Relaxed point defects in CsTlGa2S4 (C2/c)

Each is one defect in a periodic cell, named by the atoms that it adds and removes. Nearby atoms may have rearranged, and its site needn't be the most stable one. Unless it was free, the lattice is the bulk crystal's, which may come from another functional.

One interstitial Ga atom (Cs8Ga17S32Tl8, charge +3), relaxed in r2SCAN:
65
Lattice="0 -10.4428 0 -10.4465 0 0.0258 2.6593 0 -16.2705" pbc="T T T"
S -3.284 -8.418 -15.03
Tl -5.475 -6.17 -15.048
S 1.987 -3.264 -14.992
Tl -0.184 -1.046 -14.989
S -5.859 -0.578 -14.961
S -0.642 -5.777 -14.817
Cs 1.921 -8.319 -14.656
Cs -3.256 -3.159 -14.638
Ga -4.504 -9.702 -13.686
Ga -7.168 -1.961 -13.694
Ga -1.971 -7.169 -13.575
Ga 0.717 -4.498 -13.475
S -0.662 -8.554 -12.335
S -3.362 -5.85 -12.339
S -0.554 -3.047 -12.273
S -8.366 -5.773 -12.177
S -5.872 -8.658 -12.103
S -5.795 -2.967 -12.118
S -8.202 -0.551 -12.148
S -3.475 -0.619 -12.095
Ga -5.827 -0.584 -11.376
Ga -1.968 -9.704 -10.882
Ga -4.508 -7.169 -10.887
Ga -7.122 -4.446 -10.857
Ga 0.774 -1.859 -10.888
Tl -0.877 -6.113 -10.431
Cs -8.447 -8.322 -9.7
Cs -3.072 -3.236 -9.719
S -5.782 -5.779 -9.585
S -0.568 -0.537 -9.6
S -3.129 -8.336 -9.502
S -8.33 -3.092 -9.417
Tl -6.292 -1.097 -8.752
S 0.59 -7.231 -6.809
S -4.564 -1.908 -6.756
S -7.141 -9.896 -6.665
S -1.96 -4.649 -6.726
Cs -4.562 -7.194 -6.571
Cs 0.547 -2.03 -6.527
Tl -1.888 -9.692 -5.943
Tl -7.276 -4.673 -5.908
Ga -8.602 -8.465 -5.381
Ga -0.63 -5.949 -5.372
Ga -3.269 -3.359 -5.391
Ga -5.813 -0.712 -5.238
S -9.774 -9.887 -4.063
S -7.14 -7.257 -4.12
S -4.577 -4.655 -4.075
S -1.967 -1.999 -4.117
S -4.551 -9.763 -4.004
S -1.943 -7.222 -4.007
S -9.771 -4.605 -4.039
S -7.176 -2.015 -4
Ga -8.481 -5.977 -2.758
Ga -0.576 -8.527 -2.732
Ga -5.798 -3.292 -2.712
Ga -3.271 -0.717 -2.744
Tl -2.018 -4.499 -2.174
Tl -7.227 -9.733 -2.111
Cs -4.459 -7.209 -1.594
Cs -9.722 -2.028 -1.636
S -1.897 -9.882 -1.414
S -7.134 -4.672 -1.413
S -9.656 -7.303 -1.331
S -4.464 -2.049 -1.324

One interstitial Ga atom (Cs8Ga17S32Tl8, charge +1), loosely relaxed in r2SCAN:
65
Lattice="0 -10.4428 0 -10.4465 0 0.0258 2.6593 0 -16.2705" pbc="T T T"
S -3.303 -8.473 -14.953
S -0.684 -5.784 -14.963
S 1.832 -3.121 -15.016
S -5.904 -0.569 -14.883
Cs 1.931 -8.408 -14.776
Cs -3.364 -3.145 -14.753
Tl -5.502 -6.251 -14.516
Tl -0.715 -0.627 -14.249
Ga -7.261 -1.922 -13.658
Ga -1.965 -7.148 -13.639
Ga 0.641 -4.473 -13.627
Ga -4.57 -9.752 -13.495
S -0.574 -8.429 -12.353
S 1.915 -5.873 -12.362
S -3.269 -5.733 -12.396
S -5.903 -8.391 -12.27
S -0.751 -3.194 -12.319
S -5.92 -3.136 -12.231
S -3.26 -0.612 -12.194
S 1.977 -0.587 -12.224
Ga -1.934 -9.657 -10.999
Ga -4.529 -7.072 -11.044
Ga -7.235 -4.603 -11.045
Ga 0.551 -1.931 -10.999
Ga -6.703 -1.428 -10.51
Tl -0.694 -5.934 -10.428
Cs -3.285 -3.25 -9.772
Cs -8.381 -8.474 -9.742
S -3 -8.11 -9.673
S -5.869 -5.804 -9.674
S -8.446 -3.171 -9.659
S -0.655 -0.559 -9.629
Tl -4.843 -10.384 -8.747
S 0.684 -7.268 -6.801
S -7.157 -9.934 -6.674
S -1.897 -4.654 -6.71
S -4.691 -2.23 -6.701
Cs -4.515 -7.14 -6.581
Cs 0.668 -2.055 -6.626
Tl -1.727 -9.642 -5.945
Tl -7.125 -4.565 -5.844
Ga -8.462 -8.507 -5.39
Ga -0.548 -5.965 -5.384
Ga -3.209 -3.355 -5.359
Ga -5.825 -0.801 -5.299
S -9.723 -9.897 -4.076
S -4.495 -9.846 -4.113
S -7.08 -7.263 -4.079
S -1.897 -7.264 -4.07
S -1.853 -2.04 -4.099
S -4.478 -4.698 -3.999
S -9.724 -4.617 -4.04
S -7.174 -2.054 -3.973
Ga -3.216 -0.746 -2.794
Ga -0.548 -8.542 -2.746
Ga -8.438 -5.974 -2.746
Ga -5.77 -3.322 -2.696
Tl -7.277 -9.692 -2.123
Tl -2.118 -4.396 -2.021
Cs -4.457 -7.327 -1.614
Cs -9.708 -2.065 -1.582
S -1.878 -9.892 -1.457
S -9.617 -7.337 -1.353
S -7.089 -4.689 -1.401
S -4.413 -2.067 -1.355

One interstitial Ga atom (Cs8Ga17S32Tl8, charge +2, atomic moments summing to 0.7 μB), loosely relaxed in r2SCAN:
65
Lattice="0 -10.4428 0 -10.4465 0 0.0258 2.6593 0 -16.2705" pbc="T T T"
S 1.868 -3.224 -15.012
S -3.238 -8.574 -14.923
S -0.663 -5.869 -14.896
S -5.88 -0.639 -14.877
Cs 1.937 -8.449 -14.772
Cs -3.318 -3.258 -14.755
Tl -5.426 -6.381 -14.674
Tl -0.904 -0.503 -14.329
Ga -7.248 -1.993 -13.702
Ga -1.942 -7.223 -13.574
Ga 0.663 -4.533 -13.596
Ga -4.567 -9.818 -13.472
S -5.919 -8.452 -12.282
S -0.586 -8.519 -12.26
S 1.899 -5.943 -12.293
S -3.247 -5.844 -12.296
S -0.734 -3.276 -12.276
S -5.907 -3.191 -12.184
S -3.256 -0.713 -12.203
S -8.393 -0.651 -12.135
Ga -4.557 -7.181 -11.001
Ga -7.213 -4.714 -11.001
Ga 0.527 -1.977 -10.988
Ga -1.962 -9.779 -10.948
Ga -6.817 -1.626 -10.642
Tl -0.707 -5.978 -10.403
Cs -8.441 -8.492 -9.706
Cs -3.275 -3.31 -9.717
S -3.164 -8.373 -9.583
S -5.867 -5.888 -9.626
S -8.36 -3.157 -9.629
S -0.65 -0.645 -9.59
Tl -5.162 -0.034 -8.94
S 0.693 -7.157 -6.822
S -4.601 -2.013 -6.757
S -7.119 -9.821 -6.696
S -1.874 -4.561 -6.735
Cs 0.705 -1.979 -6.574
Cs -4.48 -7.097 -6.541
Tl -1.775 -9.634 -5.912
Tl -7.16 -4.57 -5.857
Ga -8.472 -8.404 -5.41
Ga -0.549 -5.881 -5.393
Ga -3.182 -3.246 -5.399
Ga -5.796 -0.688 -5.312
S -9.711 -9.807 -4.097
S -4.492 -9.754 -4.082
S -7.076 -7.174 -4.104
S -1.883 -7.175 -4.065
S -4.491 -4.571 -4.074
S -1.85 -1.942 -4.104
S -9.714 -4.541 -4.047
S -7.15 -1.963 -4.022
Ga -0.534 -8.465 -2.75
Ga -8.432 -5.902 -2.751
Ga -3.212 -0.67 -2.772
Ga -5.768 -3.232 -2.722
Tl -7.22 -9.681 -2.186
Tl -2.068 -4.372 -2.134
Cs -4.467 -7.225 -1.632
Cs -9.71 -1.994 -1.602
S -1.863 -9.815 -1.457
S -7.082 -4.611 -1.424
S -4.422 -1.994 -1.358
S -9.609 -7.256 -1.348

One interstitial Tl atom (Cs8Ga16S32Tl9, charge +3), loosely relaxed in r2SCAN:
65
Lattice="0 -10.4428 0 -10.4465 0 0.0258 2.6593 0 -16.2705" pbc="T T T"
Tl -6.668 -5.119 -15.892
S 2.094 -3.355 -14.952
S -3.324 -8.384 -14.813
S -0.539 -5.981 -14.818
S -5.729 -0.735 -14.826
Cs 2.102 -8.594 -14.686
Cs -3.076 -3.299 -14.702
Tl -0.544 -0.668 -14.045
Tl -5.178 -6.378 -13.74
Ga -4.444 -9.882 -13.464
Ga 0.776 -4.701 -13.477
Ga -1.792 -7.312 -13.449
Ga -6.951 -2.06 -13.428
S -5.663 -3.499 -12.271
S -0.521 -3.295 -12.267
S -0.494 -8.645 -12.199
S -5.77 -8.486 -12.151
S -8.374 -6.026 -12.173
S -3.185 -0.767 -12.154
S -8.316 -0.733 -12.227
S -3.112 -5.972 -12.089
Ga -1.855 -9.877 -10.856
Ga -7.066 -4.645 -10.899
Ga 0.856 -2.05 -10.904
Ga -4.385 -7.309 -10.678
Tl -0.127 -5.507 -10.011
Tl -5.448 -0.385 -9.83
Cs -8.514 -8.57 -9.662
Cs -3.225 -3.334 -9.681
S -0.533 -0.788 -9.591
S -5.793 -5.965 -9.518
S -8.37 -3.395 -9.492
S -3.17 -8.698 -9.383
S 0.493 -7.103 -6.771
S -4.767 -1.931 -6.778
S -7.292 -9.703 -6.674
S -2.073 -4.471 -6.657
Cs 0.584 -1.901 -6.551
Cs -4.601 -7.098 -6.513
Tl -1.778 -9.45 -5.987
Tl -7.063 -4.279 -6.02
Ga -8.57 -8.298 -5.381
Ga -0.694 -5.757 -5.368
Ga -3.386 -3.096 -5.382
Ga -5.919 -0.547 -5.382
S -4.628 -9.631 -4.09
S -7.15 -7.053 -4.107
S -2.015 -1.834 -4.068
S 0.618 -9.591 -3.976
S -2.08 -6.968 -3.993
S -4.674 -4.426 -3.971
S 0.569 -4.394 -4.049
S -7.31 -1.786 -4.013
Ga -8.53 -5.782 -2.9
Ga -3.351 -0.522 -2.768
Ga -0.793 -8.311 -2.739
Ga -5.894 -2.971 -2.719
Tl -7.058 -9.749 -2.158
Tl -2.171 -4.25 -2.202
Cs -9.911 -1.668 -1.625
Cs -4.619 -7.079 -1.542
S -2.055 -9.638 -1.4
S -9.677 -7.105 -1.352
S -7.308 -4.475 -1.407
S -4.631 -1.748 -1.311

One interstitial Tl atom (Cs8Ga16S32Tl9, charge +1), loosely relaxed in r2SCAN:
65
Lattice="0 -10.4428 0 -10.4465 0 0.0258 2.6593 0 -16.2705" pbc="T T T"
S 1.951 -3.204 -14.796
S -5.827 -0.587 -14.756
Cs 1.957 -8.447 -14.66
S -3.51 -8.131 -14.731
S -0.619 -5.824 -14.732
Cs -3.246 -3.309 -14.627
Tl -5.847 -5.902 -13.925
Tl -0.181 -1.072 -13.932
Ga -4.558 -9.679 -13.383
Ga -1.962 -7.102 -13.383
Ga 0.744 -4.565 -13.385
Ga -7.111 -1.965 -13.428
S -0.594 -8.455 -12.175
S -3.219 -0.636 -12.2
S -8.418 -5.893 -12.062
S -5.769 -3.239 -12.112
S -0.589 -3.227 -12.085
S -8.424 -0.601 -12.114
S -5.9 -8.436 -12.028
S -3.223 -5.764 -12.024
Ga -1.931 -9.762 -10.872
Ga -7.139 -4.516 -10.779
Ga -4.503 -7.169 -10.739
Ga 0.768 -1.956 -10.744
Tl -5.879 -0.729 -10.198
Tl -0.884 -6.173 -10.051
Cs -8.419 -8.445 -9.617
Cs -3.159 -3.172 -9.643
S -0.586 -0.588 -9.502
S -3.14 -8.455 -9.426
S -5.808 -5.812 -9.428
S -8.312 -3.164 -9.376
S 0.518 -7.396 -6.756
S -1.999 -4.726 -6.741
S -4.646 -2.049 -6.736
S -7.205 -9.933 -6.649
Cs -4.65 -7.375 -6.501
Cs 0.624 -2.09 -6.547
Tl -6.877 -4.312 -6.176
Tl -1.774 -9.676 -6.03
Ga -8.539 -8.583 -5.372
Ga -0.656 -6.005 -5.389
Ga -3.29 -3.351 -5.434
Ga -5.859 -0.753 -5.282
S -4.597 -4.739 -4.164
S 0.637 -4.644 -4.111
S -1.871 -2.117 -4.144
S 0.633 -9.928 -4.022
S -7.192 -7.317 -4.036
S -2.022 -7.284 -4.046
S -7.222 -2.056 -3.998
S -4.586 -9.895 -3.921
Ga -8.54 -5.977 -2.771
Ga -5.867 -3.414 -2.794
Ga -3.217 -0.885 -2.824
Ga -0.667 -8.551 -2.728
Tl -1.89 -4.625 -2.253
Tl -7.512 -9.547 -2.126
Cs -4.572 -7.035 -1.565
Cs -9.74 -2.085 -1.482
S -1.958 -9.972 -1.412
S -7.202 -4.678 -1.429
S -4.313 -2.397 -1.441
S -9.772 -7.301 -1.35
Tl -4.798 -10.313 -0.015

One interstitial Tl atom (Cs8Ga16S32Tl9, charge +2, atomic moments summing to 0.7 μB), loosely relaxed in r2SCAN:
65
Lattice="0 -10.4428 0 -10.4465 0 0.0258 2.6593 0 -16.2705" pbc="T T T"
Tl -1.78 -10.325 -16.017
S -3.381 -8.332 -14.799
S -0.566 -5.904 -14.754
S 1.951 -3.244 -14.802
S -5.796 -0.696 -14.765
Cs 1.997 -8.538 -14.678
Cs -3.203 -3.374 -14.648
Tl -5.902 -5.875 -13.961
Tl -0.131 -1.193 -13.847
Ga -4.531 -9.823 -13.384
Ga -1.875 -7.187 -13.397
Ga 0.785 -4.65 -13.397
Ga -7.078 -2.046 -13.426
S -0.543 -8.531 -12.159
S -3.166 -0.729 -12.193
S -5.856 -8.513 -12.103
S -8.363 -5.964 -12.087
S -3.202 -5.874 -12.105
S -5.737 -3.306 -12.111
S -0.553 -3.316 -12.072
S -8.404 -0.682 -12.101
Ga -1.902 -9.829 -10.865
Ga -4.478 -7.253 -10.79
Ga -7.109 -4.58 -10.778
Ga 0.814 -2.047 -10.7
Tl -5.864 -0.789 -10.109
Tl -0.937 -6.286 -9.963
Cs -8.387 -8.456 -9.612
Cs -3.161 -3.244 -9.64
S -5.763 -5.888 -9.473
S -0.551 -0.661 -9.51
S -3.134 -8.522 -9.443
S -8.262 -3.243 -9.342
S 0.478 -7.312 -6.785
S -4.697 -2.016 -6.757
S -7.268 -9.853 -6.653
S -2.049 -4.655 -6.707
Cs -4.658 -7.288 -6.52
Cs 0.589 -2.043 -6.543
Tl -6.942 -4.312 -6.107
Tl -1.835 -9.653 -6.04
Ga -8.594 -8.49 -5.378
Ga -0.68 -5.937 -5.398
Ga -3.334 -3.262 -5.412
Ga -5.9 -0.688 -5.336
S -7.221 -7.23 -4.059
S -4.624 -4.597 -4.07
S 0.599 -4.573 -4.101
S -1.918 -2.029 -4.119
S -4.628 -9.789 -4.01
S 0.585 -9.84 -4.017
S -2.062 -7.192 -4.047
S -7.289 -1.951 -4.032
Ga -3.28 -0.75 -2.877
Ga -8.569 -5.916 -2.769
Ga -5.975 -3.285 -2.778
Ga -0.676 -8.422 -2.74
Tl -7.449 -9.552 -2.174
Tl -1.838 -4.654 -2.218
Cs -4.643 -6.998 -1.625
Cs -9.806 -2.006 -1.508
S -2.027 -9.862 -1.445
S -7.256 -4.592 -1.423
S -4.443 -2.148 -1.423
S -9.819 -7.191 -1.328

S in place of one Cs atom (Cs7Ga16S33Tl8, charge +1), loosely relaxed in r2SCAN:
64
Lattice="0 -10.4428 0 -10.4465 0 0.0258 2.6593 0 -16.2705" pbc="T T T"
S 1.966 -3.134 -14.861
S -0.671 -5.836 -14.806
S -5.814 -0.671 -14.773
Cs 1.987 -8.554 -14.738
Cs -3.232 -3.357 -14.679
S -3.591 -8.104 -14.616
Tl -6.371 -5.429 -14.57
Tl -0.484 -0.769 -14.089
Ga -4.447 -9.872 -13.497
Ga 0.625 -4.44 -13.528
Ga -1.899 -7.14 -13.373
Ga -7.116 -1.953 -13.369
S -5.739 -8.108 -12.346
S 1.881 -5.9 -12.344
S -0.541 -8.557 -12.225
S -5.786 -3.426 -12.203
S -0.619 -3.088 -12.211
S -3.181 -0.719 -12.225
S -8.295 -0.549 -12.045
S -2.855 -5.713 -11.828
Ga -7.327 -4.562 -11.022
Ga -1.865 -9.835 -10.893
Ga -4.123 -7.224 -10.868
Ga 0.799 -1.925 -10.838
S -6.951 -8.136 -10.565
Tl -0.203 -6.399 -10
S -6.152 -6.381 -9.772
Cs -3.142 -3.083 -9.67
S -3.252 -8.695 -9.458
S -8.415 -3.343 -9.473
S -0.541 -0.629 -9.525
Tl -6.204 -0.63 -9.434
S 0.581 -7.221 -6.837
S -4.677 -2.023 -6.773
S -7.215 -9.826 -6.721
S -2.031 -4.612 -6.721
Cs 0.608 -2.004 -6.565
Cs -4.624 -7.23 -6.53
Tl -1.895 -9.725 -5.944
Tl -7.209 -4.561 -5.852
Ga -8.574 -8.46 -5.43
Ga -0.662 -5.936 -5.432
Ga -3.343 -3.272 -5.393
Ga -5.893 -0.701 -5.375
S -4.617 -9.78 -4.068
S 0.624 -9.82 -4.097
S -7.207 -7.21 -4.082
S -2.026 -7.189 -4.076
S 0.607 -4.566 -4.102
S -1.982 -1.985 -4.09
S -4.609 -4.623 -4.041
S -7.249 -1.974 -4.042
Ga -0.661 -8.465 -2.754
Ga -8.558 -5.918 -2.751
Ga -3.331 -0.698 -2.756
Ga -5.873 -3.24 -2.717
Tl -7.243 -9.785 -2.251
Tl -2.029 -4.568 -2.242
Cs -9.837 -1.962 -1.575
S -1.992 -9.805 -1.45
Cs -4.639 -7.245 -1.492
S -7.234 -4.585 -1.427
S -9.802 -7.202 -1.347
S -4.58 -1.97 -1.341

S in place of one Cs atom (Cs7Ga16S33Tl8, charge +3), loosely relaxed in r2SCAN:
64
Lattice="0 -10.4428 0 -10.4465 0 0.0258 2.6593 0 -16.2705" pbc="T T T"
S -3 -8.641 -14.844
S -0.491 -6.067 -14.803
S 1.996 -3.226 -14.836
S -5.778 -0.804 -14.752
Cs 2.071 -8.794 -14.706
Tl -6.41 -5.512 -14.743
Cs -3.118 -3.579 -14.669
Tl -1.063 -0.494 -14.249
Ga -4.44 -9.845 -13.565
Ga 0.737 -4.619 -13.562
Ga -1.694 -7.419 -13.39
Ga -7.032 -2.115 -13.349
S -5.684 -8.343 -12.365
S -5.754 -3.657 -12.281
S 1.925 -6.107 -12.227
S -3.331 -0.832 -12.152
S -0.443 -8.852 -12.113
S -0.541 -3.386 -12.124
S -2.668 -6.032 -11.832
S -8.1 -0.788 -11.783
Ga -4.324 -7.244 -10.862
Ga -7.094 -4.835 -10.902
Ga -1.888 -10.045 -10.829
Ga 0.809 -2.133 -10.745
Tl -5.729 -10.323 -10.415
Tl -0.024 -5.713 -10.443
Cs -3.407 -3.323 -9.67
S -5.784 -6.103 -9.57
S -3.377 -8.866 -9.465
S -0.666 -0.951 -9.489
S -8.595 -3.776 -9.45
S -0.239 -7.471 -8.481
S 0.803 -6.744 -6.905
S -7.158 -9.729 -6.844
S -4.608 -1.854 -6.753
S -2.02 -4.402 -6.734
Cs -4.551 -7.115 -6.564
Cs 0.711 -1.9 -6.581
Tl -2.193 -9.981 -6.022
Tl -6.921 -4.232 -5.952
Ga -8.433 -8.458 -5.487
Ga -0.737 -5.651 -5.391
Ga -5.886 -0.555 -5.398
Ga -3.325 -3.122 -5.345
S 0.603 -9.684 -4.26
S -1.985 -7.08 -4.186
S -7.219 -7.045 -4.211
S -4.604 -9.658 -4.069
S 0.642 -4.411 -4.112
S -4.595 -4.469 -4.007
S -1.966 -1.86 -4.033
S -7.22 -1.83 -4.036
Ga -0.638 -8.36 -2.857
Ga -8.541 -5.816 -2.794
Ga -5.873 -3.107 -2.673
Ga -3.335 -0.582 -2.719
Tl -7.202 -9.677 -2.263
Tl -1.821 -4.627 -2.208
Cs -4.594 -7.092 -1.584
Cs -9.819 -1.815 -1.57
S -1.96 -9.655 -1.508
S -9.821 -7.088 -1.412
S -7.241 -4.506 -1.436
S -4.641 -1.784 -1.289

S in place of one Cs atom (Cs7Ga16S33Tl8, charge -1), loosely relaxed in r2SCAN:
64
Lattice="0 -10.4428 0 -10.4465 0 0.0258 2.6593 0 -16.2705" pbc="T T T"
S -3.251 -8.438 -14.914
S -0.62 -5.854 -14.867
S 1.966 -3.205 -14.936
S -5.855 -0.616 -14.858
Cs 1.944 -8.484 -14.705
Cs -3.267 -3.246 -14.716
Tl -5.764 -5.904 -14.126
Tl -0.598 -0.672 -14.083
Ga 0.695 -4.497 -13.563
Ga -4.496 -9.765 -13.54
Ga -1.926 -7.192 -13.52
Ga -7.195 -1.918 -13.51
S -5.88 -8.435 -12.287
S -8.416 -5.884 -12.297
S -5.787 -3.206 -12.258
S -0.655 -3.212 -12.256
S -3.194 -0.669 -12.259
S -0.57 -8.475 -12.217
S -3.219 -5.806 -12.234
S 1.97 -0.575 -12.215
Ga -7.234 -4.411 -11.058
Ga -4.414 -7.267 -11.03
Ga -1.933 -9.765 -10.921
Ga 0.701 -1.955 -10.918
Tl 0.15 -6.337 -10.014
Tl -6.36 -10.236 -9.861
Cs -3.219 -3.172 -9.768
S -5.844 -5.839 -9.745
S -0.635 -0.658 -9.591
S -3.293 -8.535 -9.544
S -8.473 -3.31 -9.53
S -7.215 -7.122 -8.9
S -4.541 -1.941 -6.756
S 0.539 -7.284 -6.72
S -1.956 -4.616 -6.669
S -7.207 -9.894 -6.647
Cs -4.556 -7.217 -6.576
Cs 0.723 -1.98 -6.583
Tl -7.685 -5.217 -6.513
Tl -2.06 -9.956 -5.911
Ga -8.552 -8.566 -5.363
Ga -3.316 -3.278 -5.385
Ga -0.701 -5.98 -5.306
Ga -5.873 -0.764 -5.334
S -7.192 -7.236 -4.098
S -4.535 -4.663 -4.051
S 0.605 -4.599 -4.055
S 0.638 -9.895 -4.03
S -4.575 -9.826 -4.033
S -2.044 -7.263 -3.998
S -7.228 -1.99 -3.996
S -1.934 -2.009 -4.046
Ga -5.856 -3.312 -2.778
Ga -0.625 -8.505 -2.714
Ga -8.526 -5.948 -2.75
Ga -3.297 -0.734 -2.705
Tl -7.247 -9.811 -2.151
Tl -2.143 -4.475 -2.114
Cs -4.577 -7.239 -1.553
Cs -9.759 -2.058 -1.53
S -1.949 -9.859 -1.401
S -7.169 -4.642 -1.436
S -4.527 -2.078 -1.352
S -9.723 -7.272 -1.326

S in place of one Cs atom (Cs7Ga16S33Tl8, charge -3), loosely relaxed in r2SCAN:
64
Lattice="0 -10.4428 0 -10.4465 0 0.0258 2.6593 0 -16.2705" pbc="T T T"
S -3.332 -8.467 -15.08
S 1.939 -3.314 -15.109
S -5.936 -0.615 -14.951
S -0.647 -5.91 -14.948
Cs -3.286 -3.265 -14.677
Cs 1.945 -8.476 -14.625
Tl -0.676 -0.673 -14.158
Tl -5.874 -5.885 -14.133
Ga -4.582 -9.739 -13.629
Ga -2.024 -7.236 -13.621
Ga 0.687 -4.563 -13.631
Ga -7.27 -1.998 -13.637
S -0.678 -8.577 -12.385
S -3.315 -5.86 -12.367
S 2.013 -5.908 -12.382
S -5.889 -3.306 -12.402
S -0.687 -3.255 -12.419
S -3.276 -0.68 -12.429
S 1.878 -0.656 -12.388
S -5.919 -8.438 -12.344
Ga -2.049 -9.809 -11.026
Ga -4.55 -7.205 -10.992
Ga -7.217 -4.535 -11.005
Ga 0.623 -2.006 -11.025
Tl -6.59 -10.436 -9.966
Tl 0.287 -6.939 -9.855
Cs -3.41 -3.238 -9.866
S -0.925 -0.887 -9.767
S -5.839 -5.814 -9.694
S -3.271 -8.501 -9.62
S -8.498 -3.266 -9.627
S -8.662 -9.02 -9.215
Cs 0.953 -1.377 -7.042
Cs -4.501 -7.052 -6.714
S 0.811 -7.014 -6.596
S -1.812 -4.503 -6.583
S -4.39 -1.841 -6.582
S -6.886 -9.676 -6.493
Tl -7.581 -4.729 -5.973
Tl -2.167 -10.009 -5.876
Ga -8.38 -8.424 -5.309
Ga -3.17 -3.237 -5.272
Ga -0.566 -5.858 -5.222
Ga -5.744 -0.643 -5.17
S -9.683 -9.809 -4.024
S -1.943 -7.175 -3.981
S -4.46 -4.609 -3.994
S -7.133 -1.957 -3.959
S -7.05 -7.133 -3.939
S -9.751 -4.486 -3.865
S -1.809 -1.962 -3.928
S -4.433 -9.767 -3.848
Ga -0.551 -8.467 -2.748
Ga -5.777 -3.265 -2.716
Ga -8.44 -5.873 -2.64
Ga -3.158 -0.694 -2.588
Tl -7.378 -9.501 -1.892
Tl -2.147 -4.309 -1.799
Cs -4.446 -7.206 -1.553
Cs -9.644 -1.97 -1.557
S -1.786 -9.81 -1.34
S -9.641 -7.275 -1.302
S -7.073 -4.581 -1.342
S -4.41 -2.078 -1.278

S in place of one Cs atom (Cs7Ga16S33Tl8, charge +2, atomic moments summing to 0.7 μB), loosely relaxed in r2SCAN:
64
Lattice="0 -10.4428 0 -10.4465 0 0.0258 2.6593 0 -16.2705" pbc="T T T"
S 2.061 -3.319 -14.861
S -3.052 -8.623 -14.849
S -0.503 -6.075 -14.804
S -5.764 -0.815 -14.756
Cs 2.099 -8.778 -14.7
Tl -6.265 -5.563 -14.72
Cs -3.092 -3.535 -14.65
Tl -0.983 -0.469 -14.268
Ga 0.765 -4.655 -13.58
Ga -4.441 -9.857 -13.524
Ga -1.754 -7.412 -13.401
Ga -7.033 -2.125 -13.372
S -5.725 -8.403 -12.326
S -5.747 -3.643 -12.279
S 1.963 -6.11 -12.213
S -3.246 -0.836 -12.199
S -0.444 -8.783 -12.129
S -0.539 -3.458 -12.126
S -2.741 -6.031 -11.851
S -8.195 -0.799 -11.903
Ga -1.87 -10.026 -10.863
Ga -4.359 -7.288 -10.865
Ga -7.076 -4.809 -10.879
Ga 0.797 -2.144 -10.785
Tl -0.036 -5.742 -10.446
Tl -5.871 -10.386 -10.246
Cs -3.39 -3.301 -9.686
S -5.783 -6.099 -9.56
S -3.346 -8.868 -9.478
S -8.584 -3.747 -9.461
S -0.641 -0.935 -9.521
S -0.272 -7.429 -8.45
S 0.806 -6.711 -6.886
S -7.16 -9.712 -6.824
S -4.609 -1.85 -6.773
S -2.014 -4.387 -6.718
Cs -4.529 -7.114 -6.581
Cs 0.719 -1.906 -6.6
Tl -2.185 -9.973 -6.042
Tl -6.94 -4.257 -5.979
Ga -8.435 -8.433 -5.478
Ga -0.727 -5.643 -5.374
Ga -5.891 -0.566 -5.404
Ga -3.338 -3.112 -5.349
S 0.597 -9.673 -4.267
S -1.992 -7.067 -4.168
S -7.215 -7.026 -4.201
S -4.614 -9.654 -4.077
S 0.623 -4.392 -4.063
S -4.601 -4.476 -4.021
S -1.966 -1.853 -4.042
S -7.235 -1.835 -4.047
Ga -0.634 -8.347 -2.852
Ga -8.551 -5.814 -2.779
Ga -5.867 -3.099 -2.691
Ga -3.344 -0.58 -2.73
Tl -7.178 -9.713 -2.23
Tl -1.861 -4.594 -2.172
Cs -4.614 -7.089 -1.577
Cs -9.825 -1.803 -1.558
S -1.972 -9.649 -1.516
S -9.79 -7.12 -1.391
S -7.239 -4.486 -1.438
S -4.64 -1.788 -1.294

S in place of one Cs atom (Cs7Ga16S33Tl8, charge -2, atomic moments summing to 0.6 μB), loosely relaxed in r2SCAN:
64
Lattice="0 -10.4428 0 -10.4465 0 0.0258 2.6593 0 -16.2705" pbc="T T T"
S 1.961 -3.331 -15.052
S -3.329 -8.473 -15.019
S -0.641 -5.912 -14.918
S -5.917 -0.626 -14.911
Cs -3.271 -3.262 -14.701
Cs 1.978 -8.461 -14.649
Tl -0.683 -0.665 -14.169
Tl -5.866 -5.888 -14.087
Ga -4.588 -9.743 -13.575
Ga -2.016 -7.225 -13.592
Ga 0.699 -4.586 -13.594
Ga -7.235 -2.017 -13.608
S -0.657 -8.578 -12.368
S -0.692 -3.277 -12.383
S -3.282 -0.697 -12.366
S 1.89 -0.655 -12.381
S -5.92 -8.455 -12.263
S -3.303 -5.857 -12.32
S 1.996 -5.929 -12.303
S -5.86 -3.308 -12.341
Ga 0.651 -2.04 -11.054
Ga -2.046 -9.802 -11.033
Ga -7.201 -4.548 -10.971
Ga -4.533 -7.208 -10.948
Tl -6.785 -0.1 -9.894
Tl 0.045 -6.928 -9.832
Cs -3.323 -3.279 -9.845
S -0.814 -0.823 -9.762
S -3.196 -8.477 -9.588
S -5.854 -5.852 -9.636
S -8.456 -3.218 -9.606
S 1.176 -9.43 -9.024
Cs 0.833 -1.731 -6.759
Cs -4.459 -7.076 -6.661
S -4.392 -1.816 -6.677
S -6.945 -9.674 -6.574
S 0.887 -6.947 -6.647
S -1.814 -4.484 -6.63
Tl -2.055 -9.925 -5.96
Tl -7.396 -4.733 -5.945
Ga -8.391 -8.417 -5.34
Ga -0.527 -5.812 -5.278
Ga -3.181 -3.193 -5.336
Ga -5.724 -0.615 -5.257
S -9.698 -9.781 -4.056
S -7.047 -7.137 -3.964
S -1.911 -7.127 -4.048
S -4.452 -4.577 -4.045
S -7.105 -1.906 -4.003
S -1.798 -1.934 -3.998
S -4.416 -9.722 -3.949
S -9.708 -4.445 -3.926
Ga -0.544 -8.417 -2.776
Ga -5.752 -3.214 -2.751
Ga -8.428 -5.845 -2.673
Ga -3.156 -0.654 -2.669
Tl -7.367 -9.491 -1.934
Tl -2.13 -4.29 -1.921
Cs -4.443 -7.196 -1.559
Cs -9.659 -1.955 -1.547
S -1.798 -9.768 -1.399
S -7.055 -4.543 -1.395
S -9.641 -7.228 -1.326
S -4.389 -2.025 -1.326
